Relaxed crystal structures

SrBi4Ti4O15 (Cmc21), relaxed in r2SCAN+rVV10:
{"group": "Cmc2_1", "cell": {"a": 40.432, "b": 5.442, "c": 5.47}, "sites": [["Sr", "4a", 0, 0.245, -0.0104], ["Bi", "8b", 0.1023, 0.2471, 0.0348], ["Bi", "8b", 0.2188, 0.2723, 0.045], ["Ti", "8b", 0.0482, 0.2499, 0.4876], ["Ti", "8b", 0.1518, 0.2493, 0.4864], ["O", "4a", 0, 0.2963, 0.4603], ["O", "8b", 0.0431, 0.0209, 0.7306], ["O", "8b", 0.0534, 0.472, 0.1834], ["O", "8b", 0.0961, 0.1899, 0.4425], ["O", "8b", 0.1378, 0.4803, 0.7358], ["O", "8b", 0.1483, 0.0405, 0.1788], ["O", "8b", 0.1946, 0.3059, 0.4765], ["O", "8b", 0.2495, 0.0083, 0.2713]]}

Bi7Ti4NbO21 (C2), relaxed in r2SCAN+rVV10:
{"group": "C2", "cell": {"a": 58.111, "b": 5.426, "c": 5.389, "beta": 95.14}, "sites": [["Bi", "4c", 0.0377, -0.005, 0.0367], ["Bi", "4c", 0.0377, 0.4949, 0.5358], ["Bi", "4c", 0.1197, 0.4978, 0.5933], ["Bi", "4c", 0.1199, 0.9931, 0.1339], ["Bi", "4c", 0.1638, 0.4924, 0.1331], ["Bi", "4c", 0.1636, 0.9977, 0.6736], ["Bi", "4c", 0.2498, 0.5, 0.259], ["Ti", "2a", 0, 0.4547, 0], ["Ti", "2b", 0, 0.9547, 0.5], ["Ti", "4c", 0.073, 0.4468, 0.0689], ["Ti", "4c", 0.073, 0.9466, 0.5722], ["Ti", "4c", 0.2117, 0.4514, 0.7138], ["Nb", "4c", 0.2117, 0.9492, 0.2138], ["O", "4c", 0.0053, 0.1731, 0.2508], ["O", "4c", 0.0053, 0.6731, 0.2595], ["O", "4c", 0.0334, 0.4069, 0.961], ["O", "4c", 0.0334, 0.9071, 0.6037], ["O", "4c", 0.0629, 0.2052, 0.337], ["O", "4c", 0.0628, 0.705, 0.2847], ["O", "4c", 0.0705, 0.134, 0.8669], ["O", "4c", 0.0704, 0.6339, 0.7693], ["O", "4c", 0.1029, 0.4457, 0.1535], ["O", "4c", 0.1029, 0.9402, 0.546], ["O", "4c", 0.1415, 0.2272, 0.8922], ["O", "4c", 0.1416, 0.7277, 0.8798], ["O", "4c", 0.142, 0.2277, 0.3928], ["O", "4c", 0.142, 0.729, 0.3807], ["O", "4c", 0.1804, 0.9442, 0.1242], ["O", "4c", 0.1814, 0.438, 0.7415], ["O", "4c", 0.2129, 0.1296, 0.5198], ["O", "4c", 0.2129, 0.6267, 0.41], ["O", "4c", 0.2211, 0.215, 0.0069], ["O", "4c", 0.221, 0.7131, 0.9371], ["O", "4c", 0.2499, 0.9089, 0.3257]]}
